Relaxed point defects in La2Ti2O7 (P21)

Each is one defect in a periodic cell, named by the atoms that it adds and removes. Nearby atoms may have rearranged, and its site needn't be the most stable one. Unless it was free, the lattice is the bulk crystal's, which may come from another functional.

One interstitial Mg atom (La16MgO56Ti16, charge +2), loosely relaxed in r2SCAN:
89
Lattice="7.784 -5.5638 -0.0024 7.784 5.5638 -0.0024 -1.9456 0 12.9324" pbc="T T T"
Mg 5.005 3.223 0.345
O 11.013 -1.434 0.761
O 2.987 -1.321 0.816
O 6.732 -1.286 0.893
La 0.902 -0.041 0.984
La 8.802 -0.013 0.964
O 6.548 4.258 0.961
O 6.938 -3.936 1.221
O 10.555 1.592 1.242
O 2.728 1.429 1.39
O 7 1.49 1.365
La 4.866 0.162 1.469
La 12.65 0.441 1.729
Ti 10.642 -2.601 2.253
Ti 6.887 -2.463 2.318
Ti 6.934 2.986 2.33
Ti 10.668 3.084 2.269
O 4.87 2.706 2.375
O 4.859 -2.694 2.469
O 8.787 -2.045 2.515
O 8.766 3.521 2.549
O 3.287 -0.719 3.542
O 11.099 -0.68 3.532
O 6.463 -0.73 3.562
O 6.422 4.847 3.603
O 6.949 -3.445 4.046
O 10.579 2.119 4.05
O 2.799 2.167 4.085
O 6.963 2.158 4.11
Ti 2.95 0.418 4.925
Ti 6.804 0.413 4.943
Ti 10.724 0.419 4.943
La 4.871 3.26 4.918
Ti 6.809 -5.142 4.966
La 4.858 -2.303 4.981
O 0.978 0.209 5.13
O 8.769 0.194 5.134
La 8.761 -2.336 5.192
O 4.876 0.826 5.243
La 8.807 3.236 5.207
O 12.651 0.84 5.273
O 6.575 -1.037 6.247
O 3.159 -0.999 6.251
O 10.975 -1.044 6.259
O 6.561 4.531 6.299
O 7.035 -3.795 6.681
O 2.725 1.762 6.714
O 7.022 1.75 6.705
O 10.489 1.77 6.733
O 8.767 -1.95 7.673
La 4.838 0.414 7.718
La 12.65 0.466 7.746
O 8.765 3.608 7.667
O 4.857 -2.53 7.868
Ti 6.797 -2.332 7.943
Ti 10.679 -2.324 7.947
Ti 6.867 3.211 7.925
La 0.986 0.482 7.953
La 8.777 0.492 7.972
O 4.879 2.986 8.048
Ti 2.899 -2.349 8.079
O 2.987 -0.62 8.913
O 6.714 -0.632 8.855
O 10.841 -0.62 8.885
O 6.674 4.895 8.933
O 7.125 -3.47 9.354
O 7.143 2.132 9.413
O 2.626 2.185 9.441
O 10.373 2.098 9.476
O 4.841 0.679 10.282
O 12.639 0.649 10.434
O 8.751 0.098 10.488
O 0.996 0.319 10.475
Ti -0.967 0.336 10.627
Ti 6.776 0.286 10.611
Ti 2.925 0.307 10.746
Ti 10.723 0.267 10.716
La 5.002 2.999 10.716
La 8.673 -2.556 11.137
O 10.875 -1.36 11.529
O 2.998 -1.19 11.704
O 6.685 -1.175 11.707
La 8.759 2.901 11.679
O 6.726 4.412 11.704
La 4.818 -2.784 11.894
O 6.901 -4.003 12.021
O 6.769 1.542 11.964
O 10.628 1.393 12.204
O 2.898 1.588 12.177
